Relaxed structures from a DFT study of interstitial Cu at the inversion domain boundary of the type IDB* on (10-10) in ZnO (P63mc)

They can include metastable forms and reference structures, such as a clean host or a free molecule. Learned potentials proposed many of the starting structures, and made any amorphous part.

A guest at one site (CuO144Zn144, charge +1), relaxed in r2SCAN:
289
Lattice="9.7068 0 0 0 10.4233 0 0 0 33.7427" pbc="T T T"
O 0.006 3.197 0.838
O 3.26 3.169 0.847
O 6.564 3.208 0.78
Zn 3.257 5.156 0.832
Zn 6.502 5.186 0.838
Zn 9.705 5.177 0.836
Zn 0.005 10.373 0.848
Zn 6.492 10.369 0.842
O 0.007 8.402 0.863
O 3.251 8.394 0.864
O 6.48 8.398 0.864
Zn 3.252 10.363 0.85
Zn 4.964 2.563 1.604
Zn 1.607 2.541 1.675
O 1.634 0.579 1.816
O 4.863 0.588 1.814
O 8.1 0.573 1.808
Zn 8.115 2.547 1.777
O 1.635 5.778 1.77
O 4.868 5.757 1.789
O 8.107 5.796 1.805
Zn 4.867 7.727 1.761
Zn 1.627 7.761 1.762
Zn 8.098 7.773 1.795
O 4.962 3.196 3.512
O 1.622 3.178 3.616
O 8.1 3.179 3.649
Zn 1.617 5.286 3.638
Zn 4.972 10.226 3.628
Zn 1.548 10.279 3.649
Zn 4.842 5.183 3.674
Zn 8.09 5.161 3.663
O 1.601 8.323 3.66
O 4.877 8.298 3.654
O 8.085 8.387 3.672
Zn 8.086 10.358 3.672
Zn 3.48 2.118 3.866
O 3.258 0.384 4.525
O -0.001 0.561 4.614
O 6.472 0.587 4.601
Zn 9.637 2.509 4.618
Zn 6.491 2.562 4.597
O 3.244 5.803 4.642
O 6.474 5.759 4.606
O 9.704 5.778 4.61
Zn 6.494 7.727 4.629
Zn 3.239 7.797 4.624
Zn 9.685 7.759 4.629
Cu 2.292 3.385 5.329
O 6.425 3.216 6.448
Zn 3.206 0.017 6.502
Zn 6.456 0.002 6.504
O 9.667 3.215 6.486
Zn 6.463 5.201 6.505
Zn 9.695 5.214 6.515
O 3.223 8.448 6.483
O 6.47 8.448 6.461
O 9.678 8.442 6.471
Zn 9.677 10.414 6.525
Zn 3.245 5.396 6.626
O 3.152 3.402 6.911
O 1.594 0.582 7.44
O 4.828 0.615 7.392
O 8.065 0.622 7.409
Zn 4.849 2.636 7.439
Zn 8.027 2.648 7.42
O 8.076 5.803 7.41
O 1.56 5.894 7.43
O 4.904 5.886 7.434
Zn 8.07 7.836 7.411
Zn 1.588 7.914 7.434
Zn 4.86 7.911 7.429
Zn 1.474 2.592 7.597
Zn 1.599 0.582 9.448
Zn 4.838 0.641 9.394
Zn 8.07 0.659 9.397
O 4.845 2.659 9.397
O 8.064 2.689 9.37
Zn 1.59 5.892 9.414
Zn 4.848 5.887 9.417
Zn 8.069 5.852 9.395
O 1.599 7.922 9.387
O 4.841 7.913 9.379
O 8.067 7.878 9.363
O 1.562 2.608 9.508
O 3.238 0.036 10.311
O 6.458 0.048 10.292
O 9.663 0.03 10.312
Zn 3.222 3.278 10.3
Zn 6.449 3.279 10.318
O 3.217 5.262 10.28
O 6.456 5.257 10.304
O 9.687 5.261 10.302
Zn 3.226 8.485 10.319
Zn 6.465 8.495 10.305
Zn 9.669 8.477 10.312
Zn 9.651 3.285 10.356
Zn 3.225 0.686 12.19
Zn 6.455 0.674 12.181
Zn 9.684 0.673 12.194
O 6.457 2.647 12.174
O 9.673 2.645 12.202
O 3.224 2.657 12.17
Zn 3.219 5.876 12.178
Zn 6.457 5.89 12.188
Zn 9.688 5.886 12.193
O 3.221 7.85 12.171
O 6.457 7.863 12.162
O 9.688 7.858 12.171
O 1.604 0.039 13.089
O 4.839 0.038 13.095
O 8.066 0.036 13.101
Zn 1.603 3.269 13.109
Zn 4.839 3.274 13.112
Zn 8.059 3.276 13.132
O 1.602 5.247 13.091
O 4.838 5.251 13.091
O 8.07 5.252 13.101
Zn 1.603 8.485 13.105
Zn 4.839 8.485 13.106
Zn 8.071 8.485 13.112
Zn 1.605 0.662 14.97
Zn 4.842 0.663 14.973
Zn 8.074 0.662 14.978
O 1.606 2.638 14.966
O 4.841 2.64 14.967
O 8.072 2.638 14.982
Zn 1.606 5.875 14.969
Zn 4.84 5.876 14.97
Zn 8.076 5.877 14.979
O 1.605 7.851 14.961
O 4.842 7.852 14.962
O 8.076 7.852 14.967
O 3.223 0.032 15.89
O 6.456 0.031 15.896
O 9.695 0.032 15.891
Zn 3.223 3.267 15.901
Zn 6.453 3.269 15.91
Zn 9.697 3.267 15.904
O 3.223 5.244 15.889
O 6.456 5.245 15.893
O 9.696 5.244 15.891
Zn 3.223 8.479 15.898
Zn 6.457 8.479 15.903
Zn 9.696 8.479 15.9
Zn 3.227 0.66 17.762
Zn 6.462 0.66 17.767
Zn 9.699 0.66 17.763
O 3.227 2.637 17.761
O 6.461 2.637 17.768
O 9.699 2.637 17.763
Zn 3.227 5.873 17.761
Zn 6.462 5.873 17.765
Zn 9.699 5.872 17.763
O 3.227 7.849 17.759
O 6.462 7.849 17.762
O 9.699 7.849 17.76
O 1.609 0.032 18.688
O 4.843 0.032 18.69
O 8.081 0.032 18.689
Zn 1.61 3.268 18.691
Zn 4.843 3.268 18.694
Zn 8.081 3.268 18.692
O 1.61 5.244 18.687
O 4.843 5.244 18.688
O 8.081 5.244 18.687
Zn 1.61 8.479 18.69
Zn 4.844 8.479 18.691
Zn 8.081 8.479 18.691
Zn 1.613 0.664 20.556
Zn 4.848 0.664 20.557
Zn 8.085 0.664 20.556
O 1.614 2.641 20.557
O 4.849 2.64 20.558
O 8.085 2.641 20.557
Zn 1.613 5.876 20.555
Zn 4.848 5.876 20.555
Zn 8.084 5.876 20.555
O 1.614 7.853 20.556
O 4.849 7.853 20.557
O 8.085 7.853 20.557
O 3.23 0.038 21.485
O 6.467 0.038 21.484
O 9.702 0.038 21.484
Zn 3.231 3.277 21.475
Zn 6.467 3.277 21.475
Zn 9.703 3.277 21.475
O 3.231 5.25 21.483
O 6.467 5.25 21.483
O 9.702 5.25 21.482
Zn 3.231 8.489 21.476
Zn 6.467 8.489 21.476
Zn 9.703 8.489 21.476
O 0 2.644 23.347
O 3.236 2.643 23.347
O 6.471 2.644 23.347
O 0 7.857 23.349
O 3.236 7.857 23.349
O 6.471 7.857 23.349
Zn -0.001 0.665 23.355
Zn 3.235 0.665 23.355
Zn 6.47 0.665 23.355
Zn -0.001 5.878 23.352
Zn 3.235 5.879 23.352
Zn 6.47 5.878 23.353
Zn 1.618 3.25 24.244
Zn 4.853 3.249 24.245
Zn 8.089 3.249 24.245
Zn 1.618 8.46 24.25
Zn 8.089 8.46 24.25
O 1.617 0.064 24.268
O 4.853 0.064 24.268
O 8.088 0.064 24.268
O 1.617 5.276 24.264
O 4.853 5.276 24.264
O 8.088 5.276 24.264
Zn 4.853 8.46 24.25
Zn 1.624 0.028 26.227
Zn 4.858 0.028 26.227
Zn 8.094 0.028 26.227
O 1.626 3.213 26.217
O 4.858 3.213 26.219
O 8.095 3.212 26.219
Zn 1.624 5.241 26.222
Zn 4.858 5.241 26.223
Zn 8.094 5.241 26.223
O 1.624 8.424 26.224
O 4.858 8.424 26.225
O 8.094 8.424 26.224
O 0.006 0.626 27.145
O 3.24 0.626 27.148
O 6.476 0.626 27.146
Zn 0.009 2.604 27.106
Zn 3.241 2.605 27.113
Zn 6.476 2.605 27.109
O 0.006 5.839 27.139
O 3.241 5.838 27.143
O 6.476 5.839 27.14
Zn 0.006 7.818 27.118
Zn 3.241 7.817 27.12
Zn 6.476 7.817 27.118
O 0.018 3.221 28.993
O 3.245 3.219 29.003
O 6.48 3.22 28.998
Zn 0.011 5.194 28.994
Zn 3.244 5.193 28.997
Zn 6.48 5.193 28.994
O 0.011 8.431 29.009
O 3.244 8.43 29.011
O 6.479 8.431 29.009
Zn 0.011 10.403 28.999
Zn 3.244 10.402 29.002
Zn 6.479 10.403 29
O 1.627 0.609 29.944
O 4.862 0.609 29.942
O 8.099 0.608 29.938
Zn 1.627 2.586 29.91
Zn 4.863 2.586 29.905
Zn 8.105 2.584 29.887
O 1.627 5.821 29.936
O 4.863 5.82 29.934
O 8.099 5.825 29.927
Zn 1.626 7.798 29.922
Zn 4.862 7.797 29.92
Zn 8.098 7.801 29.916
O 1.632 3.206 31.798
O 4.869 3.204 31.794
O 8.12 3.214 31.765
Zn 1.628 5.184 31.785
Zn 4.87 5.184 31.784
Zn 8.102 5.19 31.777
O 1.629 8.415 31.809
O 4.863 8.414 31.807
O 8.101 8.418 31.804
Zn 1.629 10.389 31.792
Zn 4.863 10.388 31.789
Zn 8.104 10.391 31.786
O 0.012 0.596 32.745
O 3.247 0.588 32.748
O 6.483 0.59 32.739
Zn 0.007 2.571 32.69
Zn 3.25 2.561 32.684
Zn 6.51 2.564 32.651
O 0.011 5.808 32.731
O 3.249 5.8 32.732
O 6.486 5.812 32.728
Zn 0.009 7.784 32.718
Zn 3.247 7.778 32.716
Zn 6.484 7.788 32.716
